Relaxed point defects in Zn3O2H2 (P-4m2)

Each is one defect in a periodic cell, named by the atoms that it adds and removes. Nearby atoms may have rearranged, and its site needn't be the most stable one. Unless it was free, the lattice is the bulk crystal's, which may come from another functional.

One Zn vacancy (H24O24Zn35), relaxed in r2SCAN:
83
Lattice="-6.1791 0 8.3084 -3.0895 6.1791 -8.3084 0 0 -24.9251" pbc="T T T"
H -4.514 6.146 -30.063
H -3.046 4.638 -28.083
Zn -4.587 4.637 -27.291
O -7.665 6.167 -26.126
O -4.639 6.162 -26.067
Zn -3.05 3.067 -24.874
Zn -3.1 6.177 -24.865
O -2.97 1.498 -23.709
O -6.172 4.593 -23.701
O -3.066 4.614 -23.681
Zn -1.432 1.511 -22.473
Zn -4.619 4.632 -22.474
H -4.603 3.058 -21.767
H -4.677 6.17 -21.75
H -3.068 1.535 -19.788
H -6.15 1.568 -19.767
H -6.206 4.638 -19.78
H -3.136 4.642 -19.796
Zn -4.607 1.54 -19.013
Zn -1.563 1.538 -18.962
Zn -7.717 4.61 -18.973
Zn -4.644 4.634 -19.013
O -7.691 3.052 -17.776
O -4.622 3.093 -17.811
O -1.605 3.084 -17.759
O -7.732 6.157 -17.762
O -4.645 6.17 -17.79
Zn -6.14 3.135 -16.611
Zn -3.105 6.144 -16.577
Zn -6.179 6.151 -16.581
Zn -3.099 0.03 -16.536
Zn -3.134 3.052 -16.516
O -6.05 1.483 -15.463
O -6.123 4.617 -15.352
O -3.28 1.526 -15.349
O -3.131 4.635 -15.341
H -5.107 1.48 -15.149
Zn -1.723 1.555 -14.215
Zn -7.691 4.63 -14.168
Zn -4.618 4.646 -14.051
H -7.63 3.051 -13.448
H -1.564 3.085 -13.42
H -4.655 3.702 -12.754
H -6.206 1.487 -11.455
H -3.103 1.497 -11.458
H -6.353 4.718 -11.435
H -2.942 4.698 -11.429
Zn -4.656 4.533 -10.954
Zn -4.66 1.499 -10.714
Zn -1.544 1.527 -10.71
Zn -7.802 4.629 -10.666
O -4.679 3.092 -9.57
O -4.626 6.083 -9.586
Zn -3.136 3.052 -8.407
Zn -3.079 6.079 -8.422
Zn -6.198 3.082 -8.315
Zn -6.139 6.143 -8.34
O -6.255 1.558 -7.074
O -3.109 1.561 -7.122
O -6.169 4.623 -7.102
O -3.074 4.599 -7.134
Zn -1.549 1.396 -5.929
Zn -4.682 1.553 -5.91
Zn -7.721 4.612 -5.88
Zn -4.628 4.612 -5.903
H -4.63 0.015 -5.143
H -4.606 3.088 -5.131
H -7.674 6.172 -5.139
H -1.561 0.079 -5.007
H -1.567 2.92 -5.021
H -6.087 4.607 -3.173
H -6.165 1.533 -3.143
H -3.076 1.563 -3.141
Zn -4.611 1.522 -2.389
Zn -1.519 1.508 -2.398
Zn -7.632 4.624 -2.422
O -7.695 3.075 -1.187
O -4.571 3.076 -1.177
O -4.654 0.008 -1.144
Zn -6.126 3.053 -0.033
O -6.154 1.543 1.216
Zn -7.724 4.069 2.172
Zn -4.566 1.514 2.391
